Relaxed point defects in BAs (F-43m)

Each is one defect in a periodic cell, named by the atoms that it adds and removes. Nearby atoms may have rearranged, and its site needn't be the most stable one. Unless it was free, the lattice is the bulk crystal's, which may come from another functional.

One B vacancy (As30B29, net moment 1 μB), relaxed in r2SCAN:
59
Lattice="-2.3919 2.3919 -9.5674 7.1756 -7.1756 0 -4.7837 -7.1756 21.5267" pbc="T T T"
As 1.196 -1.196 -5.981
B 4.783 -4.782 -4.782
B 2.393 -2.392 -4.781
B 0.001 0 -4.781
As 3.585 -5.976 -3.591
As 1.197 -3.591 -3.591
As -1.195 -1.197 -3.588
B 2.391 -4.785 -2.39
B 0.006 -2.391 -2.391
B -2.387 0.006 -2.39
As 1.18 -1.184 -1.196
B 2.392 -7.177 0.004
B -0.002 -4.784 0.003
B -2.38 -2.379 0.002
B 2.377 -2.377 -0.001
As 3.591 -5.981 1.195
As 1.195 -3.585 1.196
As -1.182 -1.183 1.207
B 4.788 -7.175 2.392
B 2.392 -4.786 2.389
B 0 -2.387 2.392
As 3.585 -8.375 3.585
As 1.193 -5.985 3.587
As -1.198 -3.589 3.588
B 2.387 -7.179 4.78
B 0.002 -4.788 4.78
B -2.393 -2.39 4.777
As 1.196 -8.368 5.982
As -1.191 -5.976 5.979
As -3.587 -3.586 5.979
B 2.394 -9.568 7.176
B -0.001 -7.172 7.174
B -2.388 -4.779 7.176
As -1.198 -8.367 8.368
As 3.587 -8.371 8.377
As -3.582 -5.979 8.367
As 1.2 -5.975 8.374
As -5.977 -3.588 8.373
As -1.19 -3.582 8.374
B -0.007 -9.572 9.571
B -2.391 -7.174 9.567
B -4.789 -4.793 9.572
As 3.581 -10.766 10.765
As 1.193 -8.377 10.766
As -1.193 -5.976 10.766
B -2.374 -9.583 11.959
B 2.373 -9.586 11.966
B 0.002 -7.175 11.956
B -2.393 -4.783 11.955
As 1.167 -10.787 13.154
As -1.193 -8.374 13.155
As -3.593 -5.975 13.155
B 2.383 -11.951 14.348
B -2.391 -7.174 14.347
B 0.007 -9.57 14.35
As -1.195 -10.759 15.546
As -5.976 -5.979 15.549
As 1.211 -13.168 20.331
As -1.195 -10.762 20.323
